Relaxed crystal structures

Nb3Rh (Pm-3n), relaxed in r2SCAN+rVV10:
{"group": "Pm-3n", "cell": {"a": 5.135}, "sites": [["Rh", "2a", 0, 0, 0], ["Nb", "6c", 0.25, 0, 0.5]]}

ThNbRh (P4/nmm), relaxed in r2SCAN+rVV10:
{"group": "P4/nmm", "origin": 2, "cell": {"a": 3.898, "c": 8.448}, "sites": [["Nb", "2a", 0.75, 0.25, 0], ["Rh", "2c", 0.25, 0.25, 0.273], ["Th", "2c", 0.25, 0.25, 0.6661]]}

Nb3Rh2Hg2 (I4/mmm), relaxed in r2SCAN+rVV10:
{"group": "I4/mmm", "cell": {"a": 2.871, "c": 29.118}, "sites": [["Nb", "2a", 0, 0, 0], ["Rh", "4e", 0, 0, 0.4332], ["Nb", "4e", 0, 0, 0.1298], ["Hg", "4e", 0, 0, 0.2924]]}

Nb3Rh2Bi2 (I4/mmm), relaxed in r2SCAN+rVV10:
{"group": "I4/mmm", "cell": {"a": 3.135, "c": 29.346}, "sites": [["Nb", "2a", 0, 0, 0], ["Rh", "4e", 0, 0, 0.4503], ["Nb", "4e", 0, 0, 0.1117], ["Bi", "4e", 0, 0, 0.3133]]}

Nb3Rh2Pb2 (I4/mmm), relaxed in r2SCAN+rVV10:
{"group": "I4/mmm", "cell": {"a": 2.93, "c": 32.374}, "sites": [["Nb", "2a", 0, 0, 0], ["Rh", "4e", 0, 0, 0.4413], ["Nb", "4e", 0, 0, 0.1143], ["Pb", "4e", 0, 0, 0.3093]]}

Nb3Rh2In2 (I4/mmm), relaxed in r2SCAN+rVV10:
{"group": "I4/mmm", "cell": {"a": 2.914, "c": 29.198}, "sites": [["Nb", "2a", 0, 0, 0], ["Rh", "4e", 0, 0, 0.434], ["Nb", "4e", 0, 0, 0.1274], ["In", "4e", 0, 0, 0.2966]]}

Li2Nb2Rh3 (I4/mmm), relaxed in r2SCAN+rVV10:
{"group": "I4/mmm", "cell": {"a": 2.974, "c": 23.339}, "sites": [["Rh", "2a", 0, 0, 0], ["Nb", "4e", 0, 0, 0.4211], ["Rh", "4e", 0, 0, 0.1481], ["Li", "4e", 0, 0, 0.2858]]}

Li2Nb8Rh7Pt2 (I4/mmm), relaxed in r2SCAN+rVV10:
{"group": "I4/mmm", "cell": {"a": 2.845, "c": 71.93}, "sites": [["Rh", "2a", 0, 0, 0], ["Rh", "4e", 0, 0, 0.0534], ["Rh", "4e", 0, 0, 0.1066], ["Rh", "4e", 0, 0, 0.1602], ["Pt", "4e", 0, 0, 0.2135], ["Nb", "4e", 0, 0, 0.4733], ["Nb", "4e", 0, 0, 0.42], ["Nb", "4e", 0, 0, 0.3665], ["Nb", "4e", 0, 0, 0.3133], ["Li", "4e", 0, 0, 0.264]]}

Nb3Rh2Bi2 (P4/mmm), relaxed in r2SCAN+rVV10:
{"group": "P4/mmm", "cell": {"a": 3.131, "c": 15.149}, "sites": [["Nb", "1a", 0, 0, 0], ["Rh", "2h", 0.5, 0.5, 0.0966], ["Nb", "2g", 0, 0, 0.2168], ["Bi", "2h", 0.5, 0.5, 0.3624]]}

NbRh3 (Pm-3m), relaxed in r2SCAN+rVV10:
{"group": "Pm-3m", "cell": {"a": 3.855}, "sites": [["Nb", "1a", 0, 0, 0], ["Rh", "3c", 0, 0.5, 0.5]]}

Li2Nb8Rh7Pt2 (I4/mmm), relaxed in r2SCAN:
{"group": "I4/mmm", "cell": {"a": 2.853, "c": 72.376}, "sites": [["Rh", "2a", 0, 0, 0], ["Rh", "4e", 0, 0, 0.0532], ["Rh", "4e", 0, 0, 0.1062], ["Rh", "4e", 0, 0, 0.1596], ["Pt", "4e", 0, 0, 0.2127], ["Nb", "4e", 0, 0, 0.4734], ["Nb", "4e", 0, 0, 0.4203], ["Nb", "4e", 0, 0, 0.367], ["Nb", "4e", 0, 0, 0.314], ["Li", "4e", 0, 0, 0.2647]]}

Li2Nb8Rh7Pt2 (R-3m), relaxed in r2SCAN+rVV10:
{"group": "R-3m", "cell": {"a": 4.368, "c": 54.194}, "sites": [["Rh", "3a", 0, 0, 0], ["Li", "6c", 0, 0, 0.0521], ["Rh", "6c", 0, 0, 0.1109], ["Nb", "6c", 0, 0, 0.1576], ["Nb", "6c", 0, 0, 0.2167], ["Pt", "6c", 0, 0, 0.2675], ["Nb", "6c", 0, 0, 0.3154], ["Rh", "6c", 0, 0, 0.3659], ["Nb", "6c", 0, 0, 0.4184], ["Rh", "6c", 0, 0, 0.4743]]}
